Relaxed structures: P-3m1 SrMg2N2(10-11) on P42/mnm TiO2(100)

2 cells of SrMg2N2(10-11) on 4 of TiO2(100), with [2-1-1-3] along [01-2]; the film is strained by +3.9% and +2.7% in the plane and −1.8% along its normal. The learned potential PET-MAD placed the film on the substrate, for up to three pairs of terminations. DFT then relaxed up to 6 Å on each side of the interface, with the rest of the substrate held and the rest of the film rigid, and the same atoms of each slab alone.

The interface (28 Mg, 28 N, 64 O, 14 Sr and 32 Ti atoms), relaxed in r2SCAN+rVV10:
166
Lattice="5.9148 4.5875 0 -5.9148 4.5875 0 0 0 51.2" pbc="T T F"
O -0.002 1.715 6.745
O -2.959 6.302 6.745
O -0.002 6.302 6.745
O 2.956 6.302 6.745
Ti -1.482 2.211 7.72
Ti 1.475 2.211 7.72
Ti -1.482 6.798 7.72
Ti 1.475 6.798 7.72
O -2.955 3.413 8.502
O 0.003 3.413 8.502
O 2.96 3.413 8.502
O 0.003 8 8.502
O -4.435 5.592 9.088
O -1.478 5.592 9.088
O 1.48 5.592 9.088
O 4.437 5.592 9.088
Ti -2.967 4.555 9.962
Ti -0.01 4.555 9.962
Ti 2.948 4.555 9.962
Ti -0.01 9.142 9.962
O -4.437 3.74 10.857
O -1.479 3.74 10.857
O 1.478 3.74 10.857
O 4.436 3.74 10.857
O 0.001 1.45 11.371
O -2.957 6.037 11.371
O 0 6.037 11.371
O 2.958 6.037 11.371
Ti -1.479 2.294 12.275
Ti 1.479 2.294 12.275
Ti -1.479 6.881 12.275
Ti 1.479 6.881 12.275
O -2.957 3.192 13.173
O 0 3.192 13.173
O 2.957 3.192 13.173
O 0 7.779 13.173
O -4.436 5.485 13.671
O -1.479 5.485 13.671
O 1.479 5.485 13.671
O 4.436 5.485 13.671
Ti 0 0 14.569
Ti -2.957 4.588 14.569
Ti 0 4.588 14.569
Ti 2.957 4.588 14.569
O -4.436 3.689 15.467
O -1.479 3.69 15.467
O 1.479 3.689 15.467
O 4.436 3.689 15.467
O 0 1.396 15.965
O -2.957 5.983 15.965
O 0 5.983 15.965
O 2.957 5.983 15.965
Ti -1.479 2.294 16.863
Ti 1.479 2.294 16.863
Ti -1.479 6.881 16.863
Ti 1.479 6.881 16.863
O -2.957 3.192 17.761
O 0 3.192 17.761
O 2.957 3.192 17.761
O 0 7.779 17.761
O -4.436 5.485 18.259
O -1.479 5.485 18.259
O 1.479 5.485 18.259
O 4.436 5.485 18.259
Ti 0 0 19.157
Ti -2.957 4.588 19.157
Ti 0 4.588 19.157
Ti 2.957 4.588 19.157
O -4.436 3.711 20.099
O -1.48 3.721 20.075
O 1.477 3.71 20.082
O 4.442 3.713 20.067
O 0.012 1.422 20.584
O -2.971 5.993 20.589
O 0.032 5.992 20.602
O 2.931 6.002 20.602
Ti -1.486 2.288 21.436
Ti 1.479 2.294 21.427
Ti -1.464 6.841 21.453
Ti 1.476 6.901 21.464
O 2.987 3.283 22.337
O -2.95 3.293 22.401
O -0.016 3.297 22.392
O -0.018 7.879 22.401
O -1.467 5.649 22.906
O 4.435 5.664 22.873
O -4.434 5.704 22.98
O 1.482 5.677 23.045
Ti 2.962 4.515 23.644
Ti 0.029 4.511 23.734
Ti -2.988 4.552 23.702
Ti -0.001 9.171 23.691
O 1.549 3.799 24.66
O -4.465 3.965 24.724
O -1.498 4.181 24.82
O 4.438 4.246 24.831
Mg 1.466 2.965 26.581
Mg -1.527 5.107 26.695
Sr 0.449 7.721 26.967
Sr 3.508 5.432 27.109
N 0.503 4.801 27.25
N -2.477 6.96 27.217
N 0.206 1.339 27.612
N -2.734 3.574 27.711
Mg -3.683 5.503 28.224
Mg -0.63 3.203 28.276
Mg 0.887 5.24 29.239
Mg -2.085 7.456 29.218
N 2.949 4.792 29.895
N -0.035 7.099 29.925
Sr -0.254 0.662 30.079
Sr -3.202 3.003 30.09
N -0.365 3.596 30.326
N -3.341 5.867 30.306
Mg 1.689 3.192 30.879
Mg -1.268 5.486 30.891
Mg 3.194 5.137 32.021
Mg 0.236 7.431 32.021
N 5.265 4.752 32.67
N 2.307 7.045 32.67
Sr -0.824 3.001 32.834
Sr -3.781 5.295 32.834
N 1.958 3.54 32.998
N -1 5.834 32.998
Mg 4.029 3.156 33.648
Mg 1.072 5.45 33.648
Mg -0.376 0.523 34.771
Mg -3.333 2.816 34.771
N -1.263 2.431 35.42
N -4.22 4.725 35.42
Sr 1.521 2.974 35.584
Sr -1.437 5.267 35.584
N 4.303 3.513 35.748
N 1.345 5.807 35.748
Mg 3.417 5.423 36.398
Mg 0.459 7.717 36.398
Mg -0.989 2.789 37.521
Mg -3.946 5.083 37.521
N 1.082 2.404 38.17
N -1.875 4.697 38.17
Sr 0.908 5.24 38.334
Sr -2.049 7.534 38.334
N 3.69 5.779 38.498
N 0.733 8.073 38.498
Mg -0.153 0.808 39.148
Mg -3.111 3.102 39.148
Mg 1.358 2.765 40.263
Mg -1.599 5.059 40.263
N 0.458 4.657 40.867
N -2.499 6.951 40.867
Sr 3.276 5.244 41.067
Sr 0.319 7.537 41.067
N 0.111 1.155 41.29
N -2.846 3.449 41.29
Mg -0.77 3.074 41.915
Mg -3.728 5.368 41.915
Mg 0.781 5.078 42.922
Mg -2.176 7.372 42.922
N 2.817 4.648 43.558
N -0.14 6.942 43.558
Sr -0.347 0.559 43.969
Sr -3.304 2.853 43.969
N -0.446 3.494 43.976
N -3.403 5.788 43.976
Mg 1.593 3.072 44.426
Mg -1.364 5.366 44.426

The strained slab of P-3m1 SrMg2N2(10-11) alone (28 Mg, 28 N and 14 Sr atoms), relaxed in r2SCAN+rVV10:
70
Lattice="5.9148 4.5875 0 -5.9148 4.5875 0 0 0 30.72" pbc="T T F"
Mg 1.451 2.852 6.533
Mg -1.504 5.149 6.534
N 0.531 4.718 6.978
Sr 3.404 5.387 6.989
N -2.427 7.014 6.979
Sr 0.452 7.689 6.988
N 0.23 1.275 7.402
N -2.729 3.571 7.402
Mg -0.683 3.154 8.03
Mg -3.638 5.45 8.032
Mg 0.864 5.159 9.029
Mg -2.091 7.453 9.03
N 2.947 4.791 9.648
N -0.01 7.085 9.649
Sr -0.224 0.692 9.88
Sr -3.182 2.984 9.88
N -0.36 3.576 10.076
N -3.317 5.871 10.077
Mg 1.695 3.174 10.679
Mg -1.262 5.468 10.679
Mg 3.205 5.128 11.798
Mg 0.248 7.422 11.798
N 5.276 4.742 12.447
N 2.319 7.036 12.447
Sr -0.812 2.991 12.611
Sr -3.77 5.285 12.611
N 1.969 3.531 12.775
N -0.988 5.824 12.775
Mg 4.041 3.147 13.425
Mg 1.083 5.441 13.425
Mg -0.364 0.513 14.547
Mg -3.322 2.807 14.547
N -1.251 2.421 15.196
N -4.208 4.715 15.196
Sr 1.532 2.964 15.36
Sr -1.425 5.258 15.36
N 4.314 3.503 15.525
N 1.357 5.797 15.525
Mg 3.428 5.414 16.174
Mg 0.471 7.707 16.174
Mg -0.977 2.78 17.297
Mg -3.934 5.074 17.297
N 1.094 2.394 17.946
N -1.863 4.688 17.946
Sr 0.92 5.231 18.11
Sr -2.037 7.524 18.11
N 3.702 5.77 18.274
N 0.744 8.064 18.274
Mg -0.142 0.799 18.924
Mg -3.099 3.093 18.924
Mg 1.37 2.756 20.04
Mg -1.587 5.049 20.04
N 0.47 4.648 20.644
N -2.488 6.941 20.644
Sr 3.288 5.234 20.844
Sr 0.331 7.528 20.844
N 0.123 1.145 21.066
N -2.834 3.439 21.066
Mg -0.759 3.065 21.691
Mg -3.716 5.359 21.691
Mg 0.793 5.069 22.698
Mg -2.164 7.362 22.698
N 2.829 4.638 23.335
N -0.128 6.932 23.335
Sr -0.335 0.55 23.746
Sr -3.293 2.844 23.746
N -0.434 3.485 23.752
N -3.391 5.779 23.752
Mg 1.605 3.063 24.203
Mg -1.353 5.356 24.203
